Relaxed point defects in SnAl4Cu15 (P4/m)

Each is one defect in a periodic cell, named by the atoms that it adds and removes. Nearby atoms may have rearranged, and its site needn't be the most stable one. Unless it was free, the lattice is the bulk crystal's, which may come from another functional.

One Cu vacancy (Al16Cu59Sn4), relaxed in r2SCAN:
79
Lattice="0 -8.2314 7.3542 -8.2314 0 7.3542 -16.4628 -16.4628 14.7084" pbc="T T T"
Cu -1.719 -0.855 1.839
Al -3.307 -1.651 3.668
Cu -3.31 -5.75 5.492
Cu -5.748 -4.95 5.491
Cu -4.938 -2.505 5.495
Al -4.925 -6.572 7.338
Cu -7.391 -5.718 7.335
Cu -4.126 -4.117 7.338
Al -6.572 -3.338 7.349
Cu -2.518 -7.379 7.356
Cu -7.367 -9.951 9.193
Cu -9.939 -9.112 9.193
Cu -4.11 -8.215 9.193
Cu -6.498 -7.373 9.193
Cu -9.111 -6.518 9.193
Cu -5.752 -4.953 9.193
Cu -8.237 -4.147 9.193
Cu -12.357 -12.348 11.047
Al -6.585 -11.529 11.029
Cu -9.078 -10.76 11.045
Al -11.525 -9.903 11.044
Cu -5.693 -9.071 11.047
Cu -10.775 -7.393 11.023
Al -9.899 -4.927 11.019
Sn -8.226 -8.233 11.057
Cu -7.391 -5.718 11.05
Cu -11.542 -13.981 12.893
Cu -13.98 -13.182 12.894
Cu -8.249 -12.337 12.889
Cu -10.725 -11.52 12.892
Cu -13.17 -10.736 12.891
Cu -7.371 -9.96 12.899
Cu -9.931 -9.082 12.915
Cu -12.334 -8.234 12.86
Cu -9.108 -6.504 12.888
Cu -10.775 -15.625 14.717
Cu -15.638 -13.896 14.706
Al -9.899 -13.158 14.721
Cu -12.358 -12.353 14.728
Al -14.816 -11.529 14.71
Cu -9.077 -10.749 14.727
Al -11.538 -9.883 14.717
Cu -13.924 -9.071 14.693
Sn -16.37 -16.416 14.819
Al -13.206 -14.841 14.782
Cu -15.582 -18.254 16.547
Cu -12.348 -16.503 16.547
Cu -17.37 -14.682 16.547
Cu -11.568 -14 16.547
Cu -14.005 -13.165 16.547
Cu -16.47 -12.331 16.547
Cu -10.728 -11.527 16.547
Cu -13.174 -10.697 16.547
Sn -16.37 -16.416 18.275
Al -13.206 -14.841 18.312
Al -14.804 -19.801 18.391
Cu -17.309 -18.98 18.367
Cu -13.907 -17.355 18.387
Cu -18.981 -15.611 18.384
Cu -15.638 -13.896 18.388
Al -18.142 -13.135 18.397
Cu -12.358 -12.353 18.366
Cu -16.48 -20.569 20.205
Cu -18.956 -19.751 20.202
Cu -15.602 -18.192 20.195
Cu -18.163 -17.313 20.179
Cu -20.566 -16.466 20.234
Cu -14.718 -15.604 20.177
Cu -17.339 -14.735 20.206
Cu -17.309 -18.991 22.049
Al -19.757 -18.134 22.05
Sn -16.457 -16.465 22.037
Al -18.142 -21.366 22.051
Cu -22.138 -17.355 22.061
Cu -19.782 -22.188 23.901
Cu -18.954 -19.753 23.901
Cu -21.395 -18.97 23.901
Al -21.388 -23.035 25.756
Cu -22.949 -23.836 27.625

One Al vacancy (Al15Cu60Sn4), relaxed in r2SCAN:
79
Lattice="0 -8.2314 7.3542 -8.2314 0 7.3542 -16.4628 -16.4628 14.7084" pbc="T T T"
Cu -1.708 -0.853 1.779
Al -3.31 -1.67 3.657
Cu -3.33 -5.73 5.507
Cu -5.766 -4.951 5.508
Cu -4.943 -2.503 5.507
Cu -2.522 -7.383 7.344
Al -4.935 -6.575 7.36
Cu -7.407 -5.722 7.364
Cu -4.139 -4.117 7.361
Al -6.583 -3.335 7.353
Cu -7.383 -9.968 9.208
Cu -9.945 -9.086 9.23
Cu -4.114 -8.238 9.189
Cu -6.502 -7.376 9.221
Cu -9.135 -6.511 9.196
Cu -5.761 -4.95 9.207
Cu -8.265 -4.11 9.162
Al -6.581 -11.577 11.011
Cu -9.088 -10.753 11.044
Al -11.548 -9.883 11.032
Cu -5.688 -9.124 11.017
Cu -10.765 -7.386 11.021
Cu -7.427 -5.672 11.012
Al -9.931 -4.911 11.005
Sn -8.148 -8.191 11.131
Cu -11.59 -14.007 12.869
Cu -14.022 -13.181 12.864
Cu -8.25 -12.381 12.865
Cu -10.74 -11.531 12.862
Cu -13.185 -10.703 12.86
Cu -7.358 -10.027 12.859
Cu -9.953 -9.086 12.868
Cu -12.349 -8.218 12.864
Cu -9.151 -6.455 12.856
Cu -13.22 -14.835 14.642
Sn -8.251 -16.47 14.721
Cu -10.817 -15.624 14.688
Cu -15.641 -13.9 14.703
Al -9.919 -13.162 14.687
Cu -12.383 -12.376 14.675
Al -14.827 -11.539 14.696
Cu -9.084 -10.748 14.682
Al -11.549 -9.895 14.689
Cu -13.936 -9.075 14.712
Cu -15.61 -18.196 16.514
Cu -12.351 -16.464 16.527
Cu -14.719 -15.6 16.5
Cu -17.351 -14.737 16.523
Cu -11.57 -13.989 16.509
Cu -13.994 -13.186 16.506
Cu -10.741 -11.526 16.512
Cu -13.179 -10.739 16.517
Cu -16.496 -12.342 16.558
Sn -16.47 -16.468 18.349
Cu -12.369 -20.589 18.4
Al -14.827 -19.773 18.384
Cu -17.326 -18.994 18.359
Cu -13.936 -17.306 18.367
Cu -19.026 -15.627 18.386
Al -13.17 -14.803 18.362
Cu -15.638 -13.951 18.362
Al -18.148 -13.163 18.395
Cu -12.369 -12.349 18.359
Cu -16.485 -20.568 20.213
Cu -18.967 -19.755 20.214
Cu -15.612 -18.191 20.215
Cu -18.192 -17.341 20.212
Cu -20.608 -16.493 20.219
Cu -14.745 -15.608 20.216
Cu -17.362 -14.753 20.215
Al -18.15 -21.369 22.063
Cu -17.325 -18.993 22.065
Al -19.772 -18.131 22.065
Cu -22.142 -17.346 22.064
Cu -19.783 -22.214 23.915
Cu -18.967 -19.753 23.913
Cu -21.411 -18.969 23.918
Al -21.455 -23.071 25.804
Sn -24.588 -24.64 29.296

One Sn vacancy (Al16Cu60Sn3), relaxed in r2SCAN:
79
Lattice="0 -8.2314 7.3542 -8.2314 0 7.3542 -16.4628 -16.4628 14.7084" pbc="T T T"
Cu -1.669 -0.835 1.739
Cu -4.116 -4.116 3.677
Al -3.291 -1.658 3.656
Cu -3.29 -5.754 5.52
Cu -5.746 -4.931 5.514
Cu -4.942 -2.478 5.52
Sn -8.231 -8.231 7.354
Cu -2.48 -7.402 7.354
Al -4.92 -6.569 7.354
Cu -7.393 -5.692 7.354
Cu -4.116 -4.116 7.354
Al -6.576 -3.295 7.354
Cu -7.36 -9.958 9.215
Cu -9.958 -9.103 9.215
Cu -4.106 -8.227 9.191
Cu -6.504 -7.36 9.215
Cu -9.103 -6.504 9.215
Cu -5.746 -4.931 9.194
Cu -8.235 -4.106 9.191
Cu -12.347 -12.347 11.031
Cu -9.074 -10.77 11.05
Cu -5.693 -9.074 11.05
Cu -10.77 -7.389 11.05
Cu -7.389 -5.693 11.05
Al -6.573 -11.523 11.053
Al -11.523 -9.89 11.053
Sn -8.231 -8.231 11.09
Al -9.89 -4.94 11.053
Cu -11.532 -13.978 12.868
Cu -13.985 -13.173 12.875
Cu -8.235 -12.338 12.872
Cu -10.709 -11.521 12.875
Cu -13.162 -10.716 12.868
Cu -12.338 -8.227 12.872
Cu -7.396 -9.901 12.969
Cu -9.901 -9.067 12.969
Cu -9.067 -6.562 12.969
Cu -10.77 -15.625 14.708
Al -13.167 -14.807 14.708
Cu -15.633 -13.983 14.708
Al -9.894 -13.151 14.708
Cu -12.347 -12.347 14.708
Al -14.801 -11.543 14.708
Cu -9.061 -10.711 14.708
Al -11.527 -9.887 14.708
Cu -13.924 -9.07 14.708
Cu -15.628 -18.132 16.447
Cu -14.793 -15.628 16.447
Cu -17.298 -14.793 16.447
Cu -12.357 -16.467 16.545
Cu -11.532 -13.978 16.548
Cu -13.985 -13.173 16.542
Cu -16.459 -12.357 16.545
Cu -10.709 -11.521 16.542
Cu -13.162 -10.716 16.548
Sn -16.463 -16.463 18.327
Al -14.805 -19.754 18.364
Cu -17.305 -19.001 18.367
Cu -13.924 -17.305 18.367
Cu -19.001 -15.621 18.367
Al -13.171 -14.805 18.364
Cu -15.621 -13.924 18.367
Al -18.121 -13.171 18.364
Cu -16.459 -20.588 20.226
Cu -18.948 -19.763 20.223
Cu -15.591 -18.19 20.202
Cu -18.19 -17.334 20.202
Cu -20.588 -16.467 20.226
Cu -14.736 -15.591 20.202
Cu -17.334 -14.736 20.202
Al -18.118 -21.399 22.063
Cu -17.301 -19.002 22.063
Al -19.774 -18.125 22.063
Cu -22.214 -17.293 22.063
Cu -19.752 -22.216 23.896
Cu -18.948 -19.763 23.903
Cu -21.405 -18.941 23.896
Al -21.403 -23.036 25.761
Cu -23.025 -23.859 27.678
